Relaxed surfaces of Y10Sn3Sb3 (P-62m)

Miller indices refer to the conventional cell with roughly a = 9.0 Å, c = 6.5 Å. A slab's termination, or an adsorbate's site, needn't be the most stable one. Unless it was free, the lattice is the bulk crystal's, which may come from another functional.

A (11-22) slab (12 Sb, 12 Sn and 40 Y atoms), relaxed in r2SCAN+rVV10 with the first 32 atoms held:
64
Lattice="11.0116 0 0 0 15.4715 0 0 0 24.6063" pbc="T T F"
Y 8.388 5.848 10.332
Sn 2.98 7.736 10.262
Y 8.388 9.623 10.332
Sn 2.347 3.028 10.718
Sn 2.347 12.443 10.718
Y 2.006 0 10.964
Y 7.417 0 11.032
Y 10.21 2.579 10.997
Y 4.71 5.157 11.005
Y 4.71 10.314 11.005
Y 10.21 12.893 10.997
Sb 7.062 3.018 11.288
Sb 7.062 12.454 11.288
Y 1.023 5.857 11.672
Sb 6.445 7.736 11.733
Y 1.023 9.615 11.672
Sn 10.368 0 12.874
Y 4.765 1.887 12.944
Y 4.765 13.584 12.944
Sn 9.736 4.707 13.329
Sn 9.736 10.764 13.329
Y 1.087 2.579 13.616
Y 6.587 5.157 13.609
Y 3.794 7.736 13.644
Y 9.395 7.736 13.575
Y 6.587 10.314 13.609
Y 1.087 12.893 13.616
Sb 3.439 4.718 13.9
Sb 3.439 10.753 13.9
Sb 2.822 0 14.344
Y 8.411 1.879 14.284
Y 8.411 13.593 14.284
Sn 6.717 0 7.794
Y 1.191 1.897 8.016
Y 1.191 13.575 8.016
Sn 5.855 4.738 8.071
Sn 5.855 10.733 8.071
Y 8.142 2.657 8.285
Y 2.775 5.176 8.309
Y 2.775 10.296 8.309
Y 8.142 12.814 8.285
Sb 10.684 4.648 8.581
Y 5.799 7.736 8.552
Sb 10.684 10.824 8.581
Y 10.909 7.736 8.693
Sb 10.051 0 9.056
Y 4.713 1.886 9.097
Y 4.713 13.586 9.097
Y 1.116 5.842 15.53
Sn 6.72 7.736 15.539
Y 1.116 9.629 15.53
Y 5.839 0 15.924
Y 0.052 0 16.044
Sn 6.133 3.095 16.047
Sn 6.133 12.377 16.047
Y 3.065 2.592 16.299
Y 8.636 5.114 16.312
Y 8.636 10.358 16.312
Y 3.065 12.88 16.299
Sb 10.96 3 16.542
Sb 10.96 12.471 16.542
Y 4.618 5.812 16.612
Y 4.618 9.659 16.612
Sb 10.159 7.736 16.81

A (10-10) slab (6 Sb, 6 Sn and 20 Y atoms), relaxed in r2SCAN+rVV10:
32
Lattice="6.4395 0 0 0 8.9325 0 0 0 29.0927" pbc="T T F"
Sn 0 2.611 7.611
Sb 3.22 6.31 7.64
Y 1.598 0.009 8.137
Y 4.841 0.009 8.137
Y 3.22 3.382 8.629
Y 0 5.547 8.647
Sb 3.22 1.01 10.673
Y 0 2.343 10.665
Y 3.22 6.61 10.689
Sn 0 7.93 10.672
Y 3.22 3.375 12.576
Y 0 5.555 12.571
Y 1.613 8.925 13.239
Y 4.827 8.925 13.239
Sn 0 2.719 13.701
Sb 3.22 6.2 13.705
Sb 3.22 1.734 15.388
Sn 0 7.185 15.391
Y 1.613 4.459 15.854
Y 4.827 4.459 15.854
Y 0 1.089 16.522
Y 3.22 7.841 16.516
Y 3.22 2.144 18.404
Sn 0 3.464 18.42
Sb 3.22 5.476 18.42
Y 0 6.809 18.427
Y 0 1.081 20.446
Y 3.22 7.848 20.463
Y 1.598 4.475 20.956
Y 4.841 4.475 20.956
Sb 3.22 1.843 21.452
Sn 0 7.077 21.482

A (21-31) slab (12 Sb, 12 Sn and 40 Y atoms), relaxed in r2SCAN+rVV10 with the first 28 atoms held:
64
Lattice="11.0116 0 0 3.9086 15.1783 0 0 0 25.1994" pbc="T T F"
Y 2.886 5.998 10.639
Y 8.476 12.744 10.825
Sb 11.624 12.27 11.054
Sb 4.235 9.156 11.186
Y 14.04 14.767 11.21
Y 11.127 3.344 11.251
Y 5.526 3.403 11.286
Y 6.533 7.155 11.315
Sn 5.327 12.755 11.355
Sn 8.95 9.652 11.468
Y 12.099 9.182 11.712
Y 2.767 0.737 11.9
Sb 8.475 4.988 12.225
Y 10.353 14.985 12.152
Sn 11.941 6.254 12.975
Y 2.965 11.423 13.04
Y 6.652 10.492 13.301
Y 8.333 2.06 13.487
Sb 0.47 1.586 13.717
Sb 8.001 13.65 13.849
Y 2.886 4.083 13.872
Y 3.881 7.838 13.913
Y 9.291 7.897 13.948
Sn 5.184 2.071 14.017
Y 10.298 11.649 13.977
Sn 12.716 14.147 14.13
Y 4.853 13.677 14.375
Y 6.533 5.231 14.562
Sn 8.385 12.51 7.732
Y 6.37 2.207 7.764
Y 10.182 1.577 8.084
Y 4.67 7.916 8.174
Sb 7.82 7.819 8.365
Sb 11.261 4.545 8.468
Y 11.165 14.071 8.539
Sn 5.037 4.883 8.622
Y 10.195 10.234 8.629
Y 5.848 14.197 8.621
Sn 12.65 8.407 8.698
Y 2.669 2.729 8.835
Y 8.149 4.736 8.986
Y 2.984 11.344 9.238
Y 6.595 10.49 9.378
Sb 4.682 0.487 9.604
Y 10.224 6.957 10.194
Sn 8.158 1.766 10.329
Sb 12.252 9.47 14.859
Y 10.201 4.3 15.029
Sn 4.723 10.745 15.595
Y 2.834 0.749 15.84
Y 10.341 15.046 15.917
Y 12.248 6.498 16.225
Y 6.761 8.529 16.372
Sb 7.768 2.805 16.51
Y 10.264 1.049 16.561
Sb 4.392 6.346 16.551
Y 7.441 12.232 16.601
Y 13.173 12.336 16.623
Sn 9.151 6.692 16.734
Sn 1.579 3.389 16.822
Y 4.71 3.315 17.004
Y 10.185 9.651 17.118
Y 3.011 9.043 17.399
Sb 4.915 13.953 17.472

A (10-12) slab (12 Sb, 12 Sn and 40 Y atoms), relaxed in r2SCAN+rVV10:
64
Lattice="8.9325 0 0 0 16.7581 0 0 0 26.5451" pbc="T T F"
Sb 7.331 3.886 7.694
Sn 6.069 12.291 7.651
Y 8.801 6.499 8.238
Y 4.549 14.833 8.253
Y 1.113 2.921 8.393
Y 3.325 11.404 8.36
Sb 3.561 1.138 8.721
Sn 0.939 9.528 8.712
Y 6.713 9.72 9.049
Y 6.727 1.314 9.073
Y 4.591 4.193 9.109
Y 8.821 12.575 9.066
Y 3.32 7.915 9.797
Y 1.151 16.262 9.763
Sn 6.182 6.856 9.963
Sb 7.211 15.209 9.963
Sn 1.8 5.241 10.399
Sb 2.659 13.626 10.468
Y 7.848 4.254 11.084
Y 5.53 12.616 11.068
Y 0.013 7.823 11.277
Y 4.469 16.189 11.288
Y 2.231 2.499 11.822
Sn 5.446 2.483 11.773
Y 2.236 10.876 11.804
Sb 7.952 10.866 11.775
Y 4.429 5.452 12.234
Y 0.025 13.832 12.243
Y 7.838 0.737 12.549
Y 5.57 9.103 12.55
Sb 2.707 8.077 12.983
Sn 1.763 16.45 12.965
Sb 7.174 6.488 13.562
Sn 6.23 14.873 13.58
Y 1.104 5.462 13.995
Y 3.372 13.828 13.996
Y 4.491 0.733 14.302
Y 8.895 9.113 14.312
Y 6.702 3.69 14.741
Y 6.697 12.066 14.724
Sb 3.486 3.699 14.77
Sn 0.98 12.082 14.772
Y 4.479 6.742 15.268
Y 0.003 15.134 15.257
Y 1.064 1.949 15.477
Y 3.381 10.311 15.461
Sb 7.126 0.939 16.077
Sn 6.266 9.324 16.146
Sn 1.715 7.709 16.582
Sb 2.745 16.114 16.582
Y 7.786 6.65 16.748
Y 5.618 15.062 16.782
Y 0.124 10.372 17.436
Y 4.355 1.99 17.479
Y 2.247 4.846 17.497
Y 2.261 13.251 17.472
Sn 5.405 5.037 17.834
Sb 8.028 13.427 17.824
Y 7.791 3.161 18.186
Y 5.579 11.644 18.152
Y 4.335 8.066 18.307
Y 0.083 16.49 18.292
Sn 1.603 2.274 18.894
Sb 2.865 10.679 18.851

A (11-21) slab (9 Sb, 9 Sn and 30 Y atoms), relaxed in r2SCAN+rVV10 with the first 16 atoms held:
48
Lattice="11.0116 0 0 0.1428 11.0107 0 0 0 25.3743" pbc="T T F"
Y 2.91 2.872 11.32
Sb 4.852 0.55 11.679
Sb 0.612 4.845 11.679
Sn 5.327 5.258 12.072
Y 8.476 4.743 12.196
Y 4.853 8.413 12.196
Sb 8.001 7.898 12.304
Sn 8.318 1.596 12.713
Sn 1.704 8.296 12.713
Y 10.417 10.283 13.058
Y 2.91 0.22 14.006
Y 0.258 2.907 14.006
Y 10.353 6.597 14.026
Y 6.73 10.267 14.026
Y 5.668 2.955 14.054
Y 3.029 5.63 14.054
Y 10.446 10.311 7.911
Sb 7.818 1.073 8.079
Sb 1.174 7.803 8.079
Y 4.604 0.887 8.321
Y 0.946 4.593 8.321
Sn 1.537 1.517 8.422
Sb 4.164 4.11 8.608
Sn 8.975 4.667 9.09
Sn 4.783 8.914 9.09
Y 6.642 6.557 9.482
Y 6.557 2.949 10.212
Y 3.034 6.518 10.212
Y 10.225 1.979 10.327
Y 2.111 10.199 10.327
Y 10.324 7.453 10.387
Y 7.587 10.227 10.387
Y 6.615 6.53 14.939
Sb 8.604 4.208 15.285
Sb 4.319 8.548 15.285
Sn 9 8.884 15.742
Y 8.724 1.008 15.866
Y 1.121 8.71 15.866
Sb 0.858 0.847 16.365
Sn 5.569 1.043 16.535
Sn 1.115 5.555 16.535
Y 3.167 3.126 16.582
Y 9.178 6.449 17.541
Y 6.567 9.094 17.541
Y 6.617 3.9 17.597
Y 3.986 6.566 17.597
Y 10.413 3.287 17.664
Y 3.422 10.369 17.664

A (21-32) slab (15 Sb, 15 Sn and 50 Y atoms), relaxed in r2SCAN+rVV10 with the first 30 atoms held:
80
Lattice="11.0116 0 0 3.4801 18.6684 0 0 0 25.4072" pbc="T T F"
Sb 3.01 10.379 10.777
Y 4.36 4.644 11.034
Y 4.217 18.554 11.096
Sn 6.317 6.991 11.152
Sn 9.308 10.707 11.244
Y 4.424 0.84 11.258
Y 6.159 10.178 11.264
Y 8.047 4.438 11.979
Sb 6.633 13.25 11.99
Y 9.782 13.777 11.985
Y 11.725 5.387 12.149
Sb 9.64 16.964 12.097
Y 8.102 0.643 12.202
Sn 12.931 13.56 12.469
Y 3.365 8.021 12.678
Y 8.966 8.06 12.734
Sb 10.399 2.506 12.942
Y 4.217 15.44 13.198
Y 11.606 10.682 13.26
Sn 6.174 17.787 13.316
Y 2.536 2.305 13.428
Sn 5.685 2.835 13.408
Y 4.281 11.635 13.422
Y 6.159 5.904 14.15
Y 7.904 15.234 14.144
Sb 3.01 5.377 14.154
Sb 6.017 9.091 14.262
Y 11.582 16.183 14.314
Y 7.959 11.439 14.366
Sn 9.308 5.688 14.633
Y 2.702 10.784 7.575
Y 1 1.51 7.676
Sb 10.658 10.224 7.669
Sb 13.455 13.933 7.807
Y 4.218 2.699 8.017
Sn 5.73 10.518 8.147
Y 4.348 16.257 8.166
Y 1.616 5.131 8.464
Sb 6.778 18.288 8.5
Y 6.938 5.282 8.553
Sn 13.111 18.51 8.849
Y 8.218 8.752 8.895
Y 7.946 12.525 8.949
Y 4.303 7.798 8.996
Sn 9.839 14.905 9.046
Y 9.985 18.01 9.009
Y 11.612 12.344 9.69
Sb 6.699 2.495 9.791
Y 9.86 2.857 9.795
Sb 9.767 6.071 9.798
Y 11.748 8.494 10.046
Y 4.357 13.191 9.989
Sn 2.002 2.792 10.374
Y 7.056 15.915 10.491
Y 12.546 15.897 10.475
Y 5.27 0.163 14.907
Y 10.781 0.192 14.94
Sb 10.323 13.279 15.034
Y 7.969 2.867 15.412
Y 11.6 7.565 15.356
Sn 2.564 10.013 15.597
Y 2.463 13.191 15.611
Sn 5.621 13.595 15.619
Y 11.657 3.715 15.709
Sb 2.48 1.202 16.376
Y 8.011 8.284 16.434
Y 5.863 16.739 16.398
Y 4.272 3.652 16.527
Y 4.129 7.394 16.534
Sb 13.738 16.232 16.506
Y 5.367 10.815 16.835
Y 10.726 10.905 16.946
Sn 9.034 16.455 16.903
Sb 6.587 5.545 17.249
Y 11.501 18.415 17.244
Y 8.113 13.413 17.37
Sn 9.843 2.123 17.636
Sn 1.786 5.772 17.666
Y 11.296 14.57 17.71
Y 9.669 5.264 17.831

A (0001) slab (6 Sb, 6 Sn and 20 Y atoms), relaxed in r2SCAN+rVV10 with the first 16 atoms held:
32
Lattice="8.9325 0 0 -4.4662 7.7357 0 0 0 26.5736" pbc="T T F"
Y 2.169 0 10.87
Sn 5.435 0 10.87
Y -1.085 1.879 10.87
Sn 1.748 3.028 10.87
Sn -2.718 4.707 10.87
Y 3.382 5.857 10.87
Y 4.466 2.579 12.484
Y 0 5.157 12.484
Sb 3.484 0 14.09
Y 6.753 0 14.09
Y 1.09 1.887 14.09
Sb -1.742 3.018 14.09
Sb 2.724 4.718 14.09
Y -3.377 5.848 14.09
Y 4.466 2.579 15.695
Y 0 5.157 15.695
Sb 3.427 0 7.673
Sb -1.713 2.968 7.673
Sb 2.753 4.768 7.673
Y 6.647 0 7.856
Y 1.143 1.98 7.856
Y -3.323 5.756 7.856
Y 4.466 2.579 9.146
Y 0 5.157 9.146
Y 2.279 0 17.077
Y -1.139 1.974 17.077
Y 3.327 5.762 17.077
Sn 5.437 0 17.494
Sn 1.748 3.027 17.494
Sn -2.718 4.708 17.494
Y 4.466 2.579 18.925
Y 0 5.157 18.925

A (10-11) slab (9 Sb, 9 Sn and 30 Y atoms), relaxed in r2SCAN+rVV10 with the first 18 atoms held:
48
Lattice="8.9325 0 0 4.4662 10.0652 0 0 0 29.4894" pbc="T T F"
Y 7.848 9.684 11.941
Sb 7.19 3.861 12.599
Y 8.932 1.189 12.734
Sn 5.435 8.24 13.143
Y 11.102 8.24 13.143
Y 4.466 5.225 13.552
Sb 2.724 2.554 13.687
Y 7.848 6.796 14.345
Y 5.556 1.685 14.41
Sn 10.681 5.912 15.081
Y 8.932 3.243 15.202
Y 2.287 0.234 15.618
Sb 7.951 0.234 15.618
Y 4.466 7.291 16.034
Sn 6.215 4.622 16.155
Y 10.022 8.849 16.825
Y 3.382 3.738 16.89
Sb 7.19 7.98 17.548
Y 4.529 7 7.731
Sb 11.676 9.565 7.692
Sn 5.318 4.002 8.133
Y 4.542 0.917 8.453
Y 2.217 4.341 8.466
Sb 7.181 8.462 8.731
Y 7.766 2.62 9.425
Y 10.017 7.63 9.537
Sn 1.761 1.859 10.124
Y 4.528 9.224 10.202
Y 6.767 6.117 10.586
Sb 3.538 6.204 10.696
Y 4.476 3.122 11.068
Sn 6.204 0.478 11.194
Y 10.038 4.747 11.908
Y 8.915 5.343 17.689
Y 6.645 2.281 18.1
Sn 9.894 2.291 18.078
Y 4.44 9.368 18.502
Sb 11.627 6.694 18.6
Y 3.36 0.801 19.279
Y 5.58 5.826 19.325
Sn 6.293 0.038 20.29
Y 8.904 7.465 20.34
Y 2.236 4.303 20.415
Sb 7.952 4.351 20.643
Y 9.093 1.421 21.057
Sn 6.144 8.75 21.09
Y 5.288 2.95 21.403
Y 3.448 7.565 21.573
